Relaxed surfaces of Zr6C3O2 (C2/m)

Miller indices refer to the conventional cell with roughly a = 5.8 Å, b = 9.9 Å, c = 5.7 Å, beta = 109.5°. A slab's termination, or an adsorbate's site, needn't be the most stable one. Unless it was free, the lattice is the bulk crystal's, which may come from another functional.

A (10-1) slab (12 C, 8 O and 24 Zr atoms), relaxed in RPBE:
44
Lattice="6.6412 0 0 0 9.9488 0 0 0 22.2344" pbc="T T F"
O 4.987 1.688 7.511
O 4.987 8.261 7.511
C 1.68 1.653 7.551
C 1.705 4.974 7.565
C 1.68 8.296 7.551
Zr 0.084 0 7.733
Zr 3.271 0 7.735
Zr 3.235 3.232 7.728
Zr 0.101 3.264 7.685
Zr 0.101 6.685 7.685
Zr 3.235 6.717 7.728
C 0.008 0 9.948
C 0 3.311 9.932
O 3.325 3.359 9.917
Zr 1.609 4.974 9.886
C 0 6.637 9.932
O 3.325 6.589 9.917
Zr 1.61 1.692 9.96
Zr 5.044 1.683 9.966
Zr 5.068 4.974 10.046
Zr 1.61 8.257 9.96
Zr 5.044 8.266 9.966
Zr 6.553 0 12.189
Zr 3.37 0 12.349
O 1.654 1.615 12.318
C 4.979 1.663 12.302
Zr 3.369 3.283 12.274
Zr 6.577 3.292 12.268
C 4.971 4.974 12.287
Zr 3.369 6.666 12.274
Zr 6.577 6.657 12.268
O 1.654 8.334 12.318
C 4.979 8.286 12.302
Zr 1.744 1.742 14.507
Zr 4.878 1.71 14.549
Zr 1.708 4.974 14.499
Zr 4.895 4.974 14.502
Zr 1.744 8.207 14.507
Zr 4.878 8.238 14.549
C 3.274 0 14.67
C 3.299 3.321 14.684
O 6.633 3.286 14.724
C 3.299 6.627 14.684
O 6.633 6.662 14.724

A (10-1) slab with H added as an adsorbate (12 C, 1 H, 8 O and 24 Zr atoms), relaxed in RPBE with the first 22 atoms held:
45
Lattice="6.6412 0 0 0 9.9488 0 0 0 22.2344" pbc="T T F"
C 1.68 1.653 6.301
O 4.987 1.688 6.261
C 1.705 4.974 6.315
C 1.68 8.296 6.301
O 4.987 8.261 6.261
Zr 0.101 3.264 6.435
Zr 0.101 6.685 6.435
Zr 0.084 0 6.483
Zr 3.271 0 6.485
Zr 3.235 3.232 6.478
Zr 3.235 6.717 6.478
Zr 1.609 4.974 8.636
C 0.008 0 8.698
Zr 1.61 1.692 8.71
Zr 5.044 1.683 8.716
C 0 3.311 8.682
O 3.325 3.359 8.667
C 0 6.637 8.682
O 3.325 6.589 8.667
Zr 1.61 8.257 8.71
Zr 5.044 8.266 8.716
Zr 5.068 4.974 8.796
Zr 6.553 0 10.932
Zr 3.368 3.281 11.027
Zr 6.578 3.293 11.017
C 4.972 4.974 11.042
Zr 3.368 6.668 11.027
Zr 6.578 6.655 11.017
Zr 3.371 0 11.097
O 1.651 1.61 11.066
C 4.979 1.662 11.051
O 1.651 8.339 11.066
C 4.979 8.286 11.051
H 6.637 0.004 13.289
Zr 1.748 1.747 13.252
Zr 4.87 1.713 13.295
Zr 1.709 4.974 13.265
Zr 4.886 4.974 13.257
Zr 1.748 8.201 13.252
Zr 4.87 8.236 13.295
C 3.267 0 13.424
C 3.297 3.331 13.441
C 3.297 6.618 13.441
O 6.632 3.282 13.477
O 6.632 6.667 13.477
